Relaxed structures: Ba4NiBiO8

A uniaxial stress strained Ba4NiBiO8 along [001]. Positive strain is tensile. Indices refer to the conventional cell of the ordered crystal (Cmmm). On the tetragonal axes of the simpler crystal in which Ni and Bi aren't told apart, [001] is of the type <110>. The atoms and the rest of the lattice relaxed, so that the only stress is the imposed one.

Ba4NiBiO8 (Cmmm), +1.5% uniaxial strain along [001], relaxed in r2SCAN (VASP):
{"group": "Cmmm", "cell": {"a": 5.797, "b": 13.241, "c": 5.888}, "sites": [["Ba", "4i", 0, 0.3531, 0], ["Ba", "4j", 0, 0.1417, 0.5], ["Bi", "2c", 0, 0.5, 0.5], ["Ni", "2a", 0, 0, 0], ["O", "4i", 0, 0.1478, 0], ["O", "4j", 0, 0.3378, 0.5], ["O", "8o", 0.2413, 0, 0.2386]]}

Ba4NiBiO8 (Cmmm), +1.5% uniaxial strain along [001], relaxed in PBEsol (VASP):
{"group": "Cmmm", "cell": {"a": 5.759, "b": 13.096, "c": 5.852}, "sites": [["Ba", "4i", 0, 0.3527, 0], ["Ba", "4j", 0, 0.1414, 0.5], ["Bi", "2c", 0, 0.5, 0.5], ["Ni", "2a", 0, 0, 0], ["O", "4i", 0, 0.1493, 0], ["O", "4j", 0, 0.3359, 0.5], ["O", "8o", 0.24, 0, 0.2363]]}

Ba4NiBiO8 (Cmmm), +3% uniaxial strain along [001], relaxed in r2SCAN (VASP):
{"group": "Cmmm", "cell": {"a": 5.779, "b": 13.195, "c": 5.975}, "sites": [["Ba", "4i", 0, 0.3536, 0], ["Ba", "4j", 0, 0.1417, 0.5], ["Bi", "2c", 0, 0.5, 0.5], ["Ni", "2a", 0, 0, 0], ["O", "4i", 0, 0.1479, 0], ["O", "4j", 0, 0.3376, 0.5], ["O", "8o", 0.2417, 0, 0.2392]]}

Ba4NiBiO8 (Cmmm), +3% uniaxial strain along [001], relaxed in PBEsol (VASP):
{"group": "Cmmm", "cell": {"a": 5.737, "b": 13.056, "c": 5.938}, "sites": [["Ba", "4i", 0, 0.3532, 0], ["Ba", "4j", 0, 0.1414, 0.5], ["Bi", "2c", 0, 0.5, 0.5], ["Ni", "2a", 0, 0, 0], ["O", "4i", 0, 0.1493, 0], ["O", "4j", 0, 0.3357, 0.5], ["O", "8o", 0.2403, 0, 0.2366]]}

Ba4NiBiO8 (Cmmm), +4.5% uniaxial strain along [001], relaxed in r2SCAN (VASP):
{"group": "Cmmm", "cell": {"a": 5.762, "b": 13.15, "c": 6.062}, "sites": [["Ba", "4i", 0, 0.3541, 0], ["Ba", "4j", 0, 0.1417, 0.5], ["Bi", "2c", 0, 0.5, 0.5], ["Ni", "2a", 0, 0, 0], ["O", "4i", 0, 0.148, 0], ["O", "4j", 0, 0.3374, 0.5], ["O", "8o", 0.242, 0, 0.2399]]}

Ba4NiBiO8 (Cmmm), +4.5% uniaxial strain along [001], relaxed in PBEsol (VASP):
{"group": "Cmmm", "cell": {"a": 5.717, "b": 13.018, "c": 6.025}, "sites": [["Ba", "4i", 0, 0.3538, 0], ["Ba", "4j", 0, 0.1414, 0.5], ["Bi", "2c", 0, 0.5, 0.5], ["Ni", "2a", 0, 0, 0], ["O", "4i", 0, 0.1492, 0], ["O", "4j", 0, 0.3354, 0.5], ["O", "8o", 0.2406, 0, 0.237]]}

Ba4NiBiO8 (Cmmm), +4.5% uniaxial strain along [001], other dimensions held, relaxed in r2SCAN (VASP):
{"group": "Cmmm", "cell": {"a": 5.818, "b": 13.288, "c": 6.062}, "sites": [["Ba", "4i", 0, 0.3548, 0], ["Ba", "4j", 0, 0.1413, 0.5], ["Bi", "2c", 0, 0.5, 0.5], ["Ni", "2a", 0, 0, 0], ["O", "4i", 0, 0.1471, 0], ["O", "4j", 0, 0.3383, 0.5], ["O", "8o", 0.2421, 0, 0.2402]]}

Ba4NiBiO8 (Cmmm), +4.5% uniaxial strain along [001], other dimensions held, relaxed in PBEsol (VASP):
{"group": "Cmmm", "cell": {"a": 5.786, "b": 13.141, "c": 6.025}, "sites": [["Ba", "4i", 0, 0.3546, 0], ["Ba", "4j", 0, 0.141, 0.5], ["Bi", "2c", 0, 0.5, 0.5], ["Ni", "2a", 0, 0, 0], ["O", "4i", 0, 0.1483, 0], ["O", "4j", 0, 0.336, 0.5], ["O", "8o", 0.2407, 0, 0.2373]]}
